Relaxed structures from a DFT study of CH3C(C)C(CH2)CH2 adsorbed on Al-terminated RuAl(100)

They can include metastable forms and reference structures, such as a clean host or a free molecule. Learned potentials proposed many of the starting structures, and made any amorphous part.

A slab (Al48C6H7Ru36), relaxed in rev-vdW-DF2 with the first 48 atoms held:
97
Lattice="10.7907 0 0 -4.1503 9.9606 0 0 0 27.5" pbc="T T F"
Al 0 0 6
Al 4.15 0.83 6
Al 8.3 1.66 6
Al 1.66 2.49 6
Al 5.81 3.32 6
Al -0.83 4.15 6
Al 3.32 4.98 6
Al 7.471 5.81 6
Al 0.83 6.64 6
Al 4.98 7.471 6
Al -1.66 8.3 6
Al 2.49 9.131 6
Ru 2.075 0.415 7.496
Ru 6.225 1.245 7.496
Ru -0.415 2.075 7.496
Ru 3.735 2.905 7.496
Ru 7.886 3.735 7.496
Ru 1.245 4.565 7.496
Ru 5.395 5.395 7.496
Ru -1.245 6.225 7.496
Ru 2.905 7.056 7.496
Ru 7.055 7.886 7.496
Ru 0.415 8.716 7.496
Ru 4.565 9.546 7.496
Al 0 0 8.993
Al 4.15 0.83 8.993
Al 8.3 1.66 8.993
Al 1.66 2.49 8.993
Al 5.81 3.32 8.993
Al -0.83 4.15 8.993
Al 3.32 4.98 8.993
Al 7.471 5.81 8.993
Al 0.83 6.64 8.993
Al 4.98 7.471 8.993
Al -1.66 8.3 8.993
Al 2.49 9.131 8.993
Ru 2.075 0.415 10.489
Ru 6.225 1.245 10.489
Ru -0.415 2.075 10.489
Ru 3.735 2.905 10.489
Ru 7.886 3.735 10.489
Ru 1.245 4.565 10.489
Ru 5.395 5.395 10.489
Ru -1.245 6.225 10.489
Ru 2.905 7.056 10.489
Ru 7.055 7.886 10.489
Ru 0.415 8.716 10.489
Ru 4.565 9.546 10.489
Al 8.324 1.665 11.947
Al 2.494 9.107 11.947
Al 0.015 0.001 11.969
Al 4.126 0.858 11.995
Al 1.689 2.487 11.999
Al 5.775 3.332 11.995
Al -0.833 4.152 11.96
Al 3.335 4.955 11.999
Al 7.453 5.806 11.972
Al 0.827 6.642 11.96
Al 4.985 7.456 11.969
Al -1.662 8.319 11.972
Ru 6.251 1.228 13.416
Ru -0.407 2.075 13.504
Ru 7.882 3.729 13.521
Ru 1.251 4.561 13.501
Ru -1.263 6.237 13.523
Ru 2.908 7.048 13.503
Ru 7.054 7.887 13.508
Ru 0.419 8.721 13.521
Ru 4.57 9.543 13.514
Ru 2.088 0.451 13.572
Ru 5.367 5.369 13.572
Ru 3.716 2.918 13.747
Al -0.821 4.157 14.747
Al 0.827 6.629 14.747
Al 0.008 0.004 14.779
Al 8.312 1.654 14.765
Al 7.444 5.812 14.79
Al 4.98 7.462 14.779
Al -1.672 8.324 14.79
Al 2.5 9.122 14.765
Al 4.235 0.751 14.875
Al 5.916 3.272 14.874
Al 1.559 2.521 14.991
Al 3.253 5.062 14.99
C 4.279 2.545 15.815
C 3.926 2.78 17.113
C 1.482 2.888 17.144
C 2.883 4.994 17.143
C 2.701 3.595 17.276
H 0.555 3.435 17.351
H 2.02 5.637 17.35
H 1.481 1.857 17.518
H 3.834 5.393 17.517
H 5.534 1.699 18.038
C 4.658 2.297 18.327
H 4.99 3.148 18.948
H 3.997 1.686 18.967

A slab (Al48C6H7Ru36), relaxed in rev-vdW-DF2 with the first 48 atoms held:
97
Lattice="10.7907 0 0 -4.1503 9.9606 0 0 0 27.5" pbc="T T F"
Al 0 0 6
Al 4.15 0.83 6
Al 8.3 1.66 6
Al 1.66 2.49 6
Al 5.81 3.32 6
Al -0.83 4.15 6
Al 3.32 4.98 6
Al 7.471 5.81 6
Al 0.83 6.64 6
Al 4.98 7.471 6
Al -1.66 8.3 6
Al 2.49 9.131 6
Ru 2.075 0.415 7.496
Ru 6.225 1.245 7.496
Ru -0.415 2.075 7.496
Ru 3.735 2.905 7.496
Ru 7.886 3.735 7.496
Ru 1.245 4.565 7.496
Ru 5.395 5.395 7.496
Ru -1.245 6.225 7.496
Ru 2.905 7.056 7.496
Ru 7.055 7.886 7.496
Ru 0.415 8.716 7.496
Ru 4.565 9.546 7.496
Al 0 0 8.993
Al 4.15 0.83 8.993
Al 8.3 1.66 8.993
Al 1.66 2.49 8.993
Al 5.81 3.32 8.993
Al -0.83 4.15 8.993
Al 3.32 4.98 8.993
Al 7.471 5.81 8.993
Al 0.83 6.64 8.993
Al 4.98 7.471 8.993
Al -1.66 8.3 8.993
Al 2.49 9.131 8.993
Ru 2.075 0.415 10.489
Ru 6.225 1.245 10.489
Ru -0.415 2.075 10.489
Ru 3.735 2.905 10.489
Ru 7.886 3.735 10.489
Ru 1.245 4.565 10.489
Ru 5.395 5.395 10.489
Ru -1.245 6.225 10.489
Ru 2.905 7.056 10.489
Ru 7.055 7.886 10.489
Ru 0.415 8.716 10.489
Ru 4.565 9.546 10.489
Al 3.317 4.984 11.943
Al 0.809 6.656 11.947
Al 4.976 7.472 11.943
Al 2.468 9.144 11.947
Al 0.012 0.01 11.995
Al 4.133 0.833 11.974
Al 8.319 1.664 11.983
Al 1.655 2.475 11.995
Al 5.844 3.315 11.953
Al -0.827 4.132 11.983
Al 7.488 5.781 11.953
Al -1.669 8.315 11.974
Ru 6.241 1.248 13.538
Ru 3.779 2.919 13.477
Ru 7.936 3.702 13.544
Ru 1.23 4.601 13.493
Ru 5.404 5.389 13.492
Ru -1.242 6.21 13.538
Ru 2.878 7.074 13.477
Ru 7.059 7.84 13.478
Ru 0.366 8.748 13.506
Ru 4.527 9.546 13.494
Ru -0.358 2.037 13.642
Ru 1.975 0.482 13.883
Al 4.206 0.863 14.806
Al 5.854 3.335 14.77
Al 3.337 5.037 14.751
Al 7.474 5.765 14.77
Al 0.826 6.674 14.769
Al 4.935 7.433 14.751
Al -1.668 8.236 14.807
Al 2.458 9.121 14.769
Al 8.297 1.644 14.945
Al 1.889 2.81 14.883
Al -0.816 4.16 14.946
Al 6.433 9.626 14.885
C 0.587 1.407 15.339
C 0.367 1.553 16.715
C 8.698 1.694 17.108
C -0.844 2.361 17.088
C -0.707 3.771 17.106
H 8.712 0.622 17.334
H 0.289 4.168 17.333
H 2.052 0.42 17.41
H 7.854 2.237 17.547
H -1.531 4.342 17.548
C 1.209 0.994 17.825
H 0.614 0.337 18.483
H 1.606 1.801 18.465

A slab (Al48C6H7Ru36), relaxed in rev-vdW-DF2 with the first 48 atoms held:
97
Lattice="10.7907 0 0 -4.1503 9.9606 0 0 0 27.5" pbc="T T F"
Al 0 0 6
Al 4.15 0.83 6
Al 8.3 1.66 6
Al 1.66 2.49 6
Al 5.81 3.32 6
Al -0.83 4.15 6
Al 3.32 4.98 6
Al 7.471 5.81 6
Al 0.83 6.64 6
Al 4.98 7.471 6
Al -1.66 8.3 6
Al 2.49 9.131 6
Ru 2.075 0.415 7.496
Ru 6.225 1.245 7.496
Ru -0.415 2.075 7.496
Ru 3.735 2.905 7.496
Ru 7.886 3.735 7.496
Ru 1.245 4.565 7.496
Ru 5.395 5.395 7.496
Ru -1.245 6.225 7.496
Ru 2.905 7.056 7.496
Ru 7.055 7.886 7.496
Ru 0.415 8.716 7.496
Ru 4.565 9.546 7.496
Al 0 0 8.993
Al 4.15 0.83 8.993
Al 8.3 1.66 8.993
Al 1.66 2.49 8.993
Al 5.81 3.32 8.993
Al -0.83 4.15 8.993
Al 3.32 4.98 8.993
Al 7.471 5.81 8.993
Al 0.83 6.64 8.993
Al 4.98 7.471 8.993
Al -1.66 8.3 8.993
Al 2.49 9.131 8.993
Ru 2.075 0.415 10.489
Ru 6.225 1.245 10.489
Ru -0.415 2.075 10.489
Ru 3.735 2.905 10.489
Ru 7.886 3.735 10.489
Ru 1.245 4.565 10.489
Ru 5.395 5.395 10.489
Ru -1.245 6.225 10.489
Ru 2.905 7.056 10.489
Ru 7.055 7.886 10.489
Ru 0.415 8.716 10.489
Ru 4.565 9.546 10.489
Al 4.119 0.831 11.946
Al 2.511 9.096 11.949
Al 10.775 0.008 11.979
Al 8.332 1.669 11.988
Al 1.657 2.493 11.977
Al 5.799 3.349 11.988
Al -0.816 4.142 11.989
Al 3.338 4.98 11.986
Al 7.454 5.831 11.988
Al 0.825 6.63 11.966
Al 4.982 7.465 11.992
Al -1.664 8.286 11.964
Ru 6.223 1.221 13.378
Ru 2.073 0.414 13.508
Ru 3.751 2.898 13.54
Ru 7.886 3.773 13.481
Ru 1.246 4.559 13.527
Ru -1.26 6.186 13.537
Ru 2.91 7.052 13.52
Ru 7.049 7.896 13.518
Ru 0.419 8.714 13.501
Ru -0.434 2.093 13.565
Ru 5.444 5.36 13.636
Ru 4.546 9.589 13.585
Al 0.005 0.012 14.803
Al 4.174 0.824 14.758
Al 1.66 2.486 14.79
Al 3.32 4.975 14.801
Al 0.823 6.634 14.767
Al 4.983 7.476 14.793
Al -1.659 8.291 14.751
Al 2.472 9.149 14.781
Al 8.228 1.743 14.944
Al 5.835 3.182 14.925
Al -0.823 4.14 14.995
Al 7.508 5.887 15.007
C 7.202 2.736 16.349
C -1.073 4.205 17.089
C 7.973 5.99 17.171
C 7.251 3.682 17.34
C 8.362 4.63 17.336
H -2.029 6.746 17.26
H -0.855 3.186 17.433
H -0.324 4.93 17.436
H 5.374 4.737 17.584
H 7.022 6.305 17.61
C 6.019 4.029 18.145
H 5.424 3.123 18.323
H 6.269 4.494 19.11

A slab (Al48C6H7Ru36), relaxed in rev-vdW-DF2 with the first 48 atoms held:
97
Lattice="10.7907 0 0 -4.1503 9.9606 0 0 0 27.5" pbc="T T F"
Al 0 0 6
Al 4.15 0.83 6
Al 8.3 1.66 6
Al 1.66 2.49 6
Al 5.81 3.32 6
Al -0.83 4.15 6
Al 3.32 4.98 6
Al 7.471 5.81 6
Al 0.83 6.64 6
Al 4.98 7.471 6
Al -1.66 8.3 6
Al 2.49 9.131 6
Ru 2.075 0.415 7.496
Ru 6.225 1.245 7.496
Ru -0.415 2.075 7.496
Ru 3.735 2.905 7.496
Ru 7.886 3.735 7.496
Ru 1.245 4.565 7.496
Ru 5.395 5.395 7.496
Ru -1.245 6.225 7.496
Ru 2.905 7.056 7.496
Ru 7.055 7.886 7.496
Ru 0.415 8.716 7.496
Ru 4.565 9.546 7.496
Al 0 0 8.993
Al 4.15 0.83 8.993
Al 8.3 1.66 8.993
Al 1.66 2.49 8.993
Al 5.81 3.32 8.993
Al -0.83 4.15 8.993
Al 3.32 4.98 8.993
Al 7.471 5.81 8.993
Al 0.83 6.64 8.993
Al 4.98 7.471 8.993
Al -1.66 8.3 8.993
Al 2.49 9.131 8.993
Ru 2.075 0.415 10.489
Ru 6.225 1.245 10.489
Ru -0.415 2.075 10.489
Ru 3.735 2.905 10.489
Ru 7.886 3.735 10.489
Ru 1.245 4.565 10.489
Ru 5.395 5.395 10.489
Ru -1.245 6.225 10.489
Ru 2.905 7.056 10.489
Ru 7.055 7.886 10.489
Ru 0.415 8.716 10.489
Ru 4.565 9.546 10.489
Al 4.153 0.822 11.957
Al 8.298 1.659 11.964
Al 1.652 2.495 11.959
Al 5.812 3.352 12.001
Al -0.827 4.153 11.966
Al 3.334 4.99 11.987
Al 7.453 5.808 11.983
Al 0.836 6.637 11.97
Al 4.992 7.442 12.002
Al -1.671 8.296 11.967
Al 2.484 9.134 11.961
Al 6.64 9.956 11.963
Ru 2.071 0.415 13.504
Ru 6.219 1.247 13.519
Ru -0.412 2.078 13.515
Ru 3.729 2.906 13.463
Ru 7.88 3.736 13.524
Ru 1.244 4.564 13.548
Ru -1.224 6.23 13.517
Ru 2.918 7.06 13.507
Ru 7.037 7.881 13.546
Ru 0.401 8.714 13.523
Ru 4.565 9.537 13.497
Ru 5.371 5.411 13.687
Al 10.784 0.004 14.777
Al 4.139 0.847 14.772
Al 8.307 1.64 14.775
Al 1.682 2.484 14.783
Al -0.844 4.146 14.789
Al 7.522 5.817 14.799
Al 0.871 6.66 14.801
Al -1.68 8.301 14.788
Al 2.487 9.123 14.759
Al 5.843 3.21 14.915
Al 3.248 4.978 14.873
Al 4.955 7.541 15.015
C 5.164 4.78 15.824
C 4.449 5.035 16.986
C 4.785 7.503 17.041
C 3.907 6.374 17.38
H 5.815 7.333 17.405
H 4.411 8.464 17.43
H 4.791 3.027 17.72
C 2.673 6.502 17.935
C 4.291 3.953 18.035
H 2.021 5.643 18.104
H 3.227 3.724 18.221
H 2.3 7.477 18.256
H 4.713 4.282 19

A slab (Al48C6H7Ru36), relaxed in rev-vdW-DF2 with the first 48 atoms held:
97
Lattice="10.7907 0 0 -4.1503 9.9606 0 0 0 27.5" pbc="T T F"
Al 0 0 6
Al 4.15 0.83 6
Al 8.3 1.66 6
Al 1.66 2.49 6
Al 5.81 3.32 6
Al -0.83 4.15 6
Al 3.32 4.98 6
Al 7.471 5.81 6
Al 0.83 6.64 6
Al 4.98 7.471 6
Al -1.66 8.3 6
Al 2.49 9.131 6
Ru 2.075 0.415 7.496
Ru 6.225 1.245 7.496
Ru -0.415 2.075 7.496
Ru 3.735 2.905 7.496
Ru 7.886 3.735 7.496
Ru 1.245 4.565 7.496
Ru 5.395 5.395 7.496
Ru -1.245 6.225 7.496
Ru 2.905 7.056 7.496
Ru 7.055 7.886 7.496
Ru 0.415 8.716 7.496
Ru 4.565 9.546 7.496
Al 0 0 8.993
Al 4.15 0.83 8.993
Al 8.3 1.66 8.993
Al 1.66 2.49 8.993
Al 5.81 3.32 8.993
Al -0.83 4.15 8.993
Al 3.32 4.98 8.993
Al 7.471 5.81 8.993
Al 0.83 6.64 8.993
Al 4.98 7.471 8.993
Al -1.66 8.3 8.993
Al 2.49 9.131 8.993
Ru 2.075 0.415 10.489
Ru 6.225 1.245 10.489
Ru -0.415 2.075 10.489
Ru 3.735 2.905 10.489
Ru 7.886 3.735 10.489
Ru 1.245 4.565 10.489
Ru 5.395 5.395 10.489
Ru -1.245 6.225 10.489
Ru 2.905 7.056 10.489
Ru 7.055 7.886 10.489
Ru 0.415 8.716 10.489
Ru 4.565 9.546 10.489
Al 8.27 1.661 11.946
Al -4.129 9.926 11.949
Al 4.135 0.838 11.979
Al 1.692 2.499 11.988
Al 5.807 3.323 11.977
Al -0.842 4.179 11.988
Al 3.334 4.972 11.989
Al 7.489 5.81 11.986
Al 0.814 6.661 11.988
Al 4.976 7.46 11.966
Al -1.658 8.295 11.992
Al 2.486 9.116 11.964
Ru -0.417 2.051 13.378
Ru 6.223 1.244 13.508
Ru 7.901 3.728 13.54
Ru 1.246 4.603 13.482
Ru 5.397 5.389 13.528
Ru 2.89 7.016 13.537
Ru 7.06 7.882 13.52
Ru 0.408 8.725 13.518
Ru 4.57 9.544 13.501
Ru 2.055 0.458 13.585
Ru 3.716 2.923 13.565
Ru -1.196 6.19 13.636
Al 10.773 0.018 14.781
Al 4.156 0.841 14.803
Al 8.324 1.654 14.758
Al 5.81 3.316 14.791
Al 7.47 5.805 14.801
Al 4.973 7.464 14.767
Al -1.658 8.306 14.793
Al 2.491 9.121 14.751
Al 1.588 2.572 14.944
Al -0.805 4.011 14.924
Al 3.328 4.97 14.995
Al 0.868 6.718 15.007
C 0.561 3.565 16.349
C 3.077 5.034 17.089
C 1.333 6.819 17.172
C 0.611 4.512 17.34
C 1.722 5.458 17.335
H 2.122 7.575 17.261
H 3.294 4.013 17.431
H 3.828 5.756 17.437
H -1.271 5.561 17.577
H 0.382 7.133 17.61
C -0.622 4.86 18.144
H -1.213 3.954 18.331
H -0.373 5.336 19.105
